Relaxed crystal structures

Ca(ClO4)2 (P-1), relaxed in r2SCAN:
{"group": "P-1", "cell": {"a": 6.824, "b": 7.99, "c": 9.266, "alpha": 44.3, "beta": 67.56, "gamma": 73.76}, "sites": [["Ca", "2i", 0.1227, 0.0038, 0.7508], ["Cl", "2i", 0.2487, 0.5984, 0.1821], ["Cl", "2i", 0.6732, 0.16, 0.5669], ["O", "2i", 0.101, 0.8003, 0.1338], ["O", "2i", 0.2534, 0.5936, 0.0272], ["O", "2i", 0.8118, -0.0129, 0.707], ["O", "2i", 0.7066, 0.1389, 0.4158], ["O", "2i", 0.45, 0.6398, 0.161], ["O", "2i", 0.1579, 0.3797, 0.3962], ["O", "2i", 0.4558, 0.0949, 0.6987], ["O", "2i", 0.7148, 0.3959, 0.4571]]}

Ca(ClO4)2 (C2/m), relaxed in r2SCAN:
{"group": "C2/m", "cell": {"a": 5.419, "b": 7.756, "c": 9.017, "beta": 115.96}, "sites": [["Ca", "2a", 0, 0, 0], ["Cl", "4i", 0.607, 0, 0.2363], ["O", "8j", 0.435, 0.1502, 0.1541], ["O", "4i", 0.8478, 0, 0.2061], ["O", "4i", 0.6814, 0, 0.4068]]}

Ba(ClO4)2 (C2/m), relaxed in r2SCAN:
{"group": "C2/m", "cell": {"a": 7.041, "b": 7.265, "c": 7.225, "beta": 123.28}, "sites": [["Ba", "2a", 0, 0, 0], ["Cl", "4i", 0.6158, 0, 0.3007], ["O", "8j", 0.4697, 0.1615, 0.2044], ["O", "4i", 0.7851, 0, 0.2492], ["O", "4i", 0.7209, 0, 0.5356]]}
